Relaxed point defects in FePd2Pt2 (C2/m)

Each is one defect in a periodic cell, named by the atoms that it adds and removes. Nearby atoms may have rearranged, and its site needn't be the most stable one. Unless it was free, the lattice is the bulk crystal's, which may come from another functional.

One Fe vacancy (Fe9Pd20Pt20, net moment 44.5 μB), relaxed in r2SCAN:
49
Lattice="-8.7198 -3.9045 0.0542 -4.3054 -1.9522 -8.589 4.3326 -7.8089 4.2809" pbc="T T T"
Pd -10.467 -5.856 -7.697
Pd -6.056 -3.886 -7.733
Pt -7.843 -5.848 -6.858
Pt -3.478 -3.906 -6.852
Pt -9.521 -7.802 -5.975
Pt -5.171 -5.855 -6.002
Pd -6.92 -7.806 -5.11
Pd -2.562 -5.854 -5.138
Pd -6.925 -3.9 -5.109
Pd -2.567 -1.95 -5.146
Fe -8.686 -9.771 -4.258
Fe -4.336 -7.805 -4.279
Fe -8.685 -5.853 -4.258
Fe -4.337 -3.912 -4.274
Pd -1.717 -7.816 -3.466
Pd -6.104 -9.766 -3.426
Pd -6.107 -5.852 -3.418
Pd -1.739 -3.904 -3.447
Pt -3.489 -9.752 -2.585
Pt -3.498 -5.86 -2.571
Pt -3.5 -1.956 -2.564
Pt -7.862 -11.71 -2.525
Pt -7.861 -7.81 -2.542
Pt -7.874 -3.908 -2.53
Pt -5.193 -11.71 -1.69
Pt -0.819 -9.757 -1.724
Pt -5.194 -7.805 -1.682
Pt -0.832 -5.856 -1.712
Pt -5.204 -3.914 -1.669
Pt -0.831 -1.956 -1.729
Pd -6.953 -9.761 -0.806
Pd -2.586 -7.813 -0.836
Pd -6.975 -5.85 -0.787
Pd -2.589 -3.899 -0.828
Fe -4.356 -9.754 0.02
Fe -0.007 -7.813 0.005
Fe -4.357 -5.86 0.025
Fe -0.006 -3.894 0.004
Fe -4.36 -1.952 0.027
Pd -6.126 -11.715 0.892
Pd -1.767 -9.766 0.855
Pd -6.131 -7.812 0.884
Pd -1.773 -5.859 0.856
Pt -3.521 -7.811 1.748
Pt 0.829 -5.863 1.721
Pt -5.215 -9.76 2.598
Pt -0.85 -7.818 2.604
Pd 1.775 -7.81 3.443
Pd -2.636 -9.78 3.479

One Pd vacancy (Fe10Pd19Pt20, net moment 47.1 μB), relaxed in r2SCAN:
49
Lattice="-8.7198 -3.9045 0.0542 -4.3054 -1.9522 -8.589 4.3326 -7.8089 4.2809" pbc="T T T"
Fe -12.989 -5.858 -8.498
Pd -6.076 -3.906 -7.722
Pt -7.889 -5.852 -6.902
Pt -3.463 -3.885 -6.884
Pt -9.558 -7.767 -6.038
Pt -5.166 -5.854 -5.986
Pd -2.536 -1.952 -5.204
Pd -6.947 -7.789 -5.12
Pd -2.558 -5.852 -5.148
Pd -6.955 -3.915 -5.114
Fe -8.702 -9.734 -4.268
Fe -4.339 -7.808 -4.285
Fe -8.701 -5.855 -4.288
Fe -4.338 -3.906 -4.259
Pd -1.732 -3.888 -3.47
Pd -6.121 -9.762 -3.429
Pd -1.735 -7.816 -3.448
Pd -6.105 -5.847 -3.404
Pt -3.512 -9.767 -2.572
Pt -3.494 -5.854 -2.572
Pt -3.496 -1.947 -2.58
Pt -7.853 -11.735 -2.549
Pt -7.855 -7.798 -2.531
Pt -7.845 -3.904 -2.515
Pt -5.229 -11.754 -1.762
Pt -0.823 -9.771 -1.7
Pt -5.192 -7.803 -1.684
Pt -0.829 -5.857 -1.718
Pt -0.809 -1.947 -1.704
Pt -5.18 -3.904 -1.63
Pd -6.945 -9.771 -0.813
Pd -2.588 -7.814 -0.831
Pd -2.574 -3.898 -0.844
Pd -6.907 -5.783 -0.749
Fe -4.362 -9.772 0.015
Fe 0.003 -7.811 0.007
Fe -4.363 -5.837 0.042
Fe 0.006 -3.9 0.004
Fe -4.365 -1.979 0.019
Pd -6.11 -11.723 0.867
Pd -1.777 -9.771 0.878
Pd -6.136 -7.809 0.882
Pd -1.772 -5.85 0.86
Pt -3.53 -7.809 1.748
Pt 0.835 -5.863 1.706
Pt -5.199 -9.762 2.628
Pt -0.866 -7.809 2.603
Pd 1.752 -7.807 3.442
Pd -2.582 -9.831 3.528

One Pt vacancy (Fe10Pd20Pt19, net moment 47 μB), relaxed in r2SCAN:
49
Lattice="-8.7198 -3.9045 0.0542 -4.3054 -1.9522 -8.589 4.3326 -7.8089 4.2809" pbc="T T T"
Fe -4.308 -1.957 -8.531
Pd -10.448 -5.858 -7.68
Pd -6.047 -3.828 -7.692
Pt -7.827 -5.839 -6.856
Pt -3.492 -3.868 -6.844
Pt -9.526 -7.805 -5.968
Pt -5.164 -5.829 -6.019
Pd -6.919 -7.793 -5.128
Pd -2.56 -5.864 -5.126
Pd -6.888 -3.868 -5.134
Pd -2.643 -1.95 -5.15
Fe -4.337 -11.714 -4.27
Fe -8.685 -9.763 -4.26
Fe -4.342 -7.81 -4.267
Fe -8.695 -5.83 -4.266
Fe -4.334 -3.919 -4.285
Pd -1.744 -3.887 -3.452
Pd -6.121 -9.75 -3.432
Pd -1.723 -7.887 -3.41
Pd -6.092 -5.846 -3.429
Pt -3.514 -9.766 -2.56
Pt -3.486 -5.873 -2.559
Pt -7.853 -3.895 -2.559
Pt -3.503 -1.95 -2.581
Pt -7.893 -11.757 -2.514
Pt -7.866 -7.793 -2.544
Pt -5.204 -11.714 -1.683
Pt -5.191 -7.807 -1.684
Pt -0.835 -5.878 -1.745
Pt -5.184 -3.905 -1.676
Pt -0.831 -1.938 -1.697
Pd -6.963 -9.76 -0.809
Pd -2.551 -7.857 -0.846
Pd -6.951 -5.851 -0.791
Pd -2.577 -3.888 -0.828
Fe -4.343 -9.752 0.023
Fe -0.003 -7.802 -0.016
Fe -4.341 -5.88 0.026
Fe -0.002 -3.898 -0.004
Pd -1.713 -9.773 0.809
Pd -1.763 -5.862 0.842
Pd -6.135 -11.714 0.887
Pd -6.118 -7.823 0.892
Pt -3.516 -7.825 1.734
Pt 0.829 -5.853 1.722
Pt -5.218 -9.77 2.645
Pt -0.868 -7.817 2.587
Pd -2.619 -9.775 3.484
Pd 1.725 -7.812 3.46
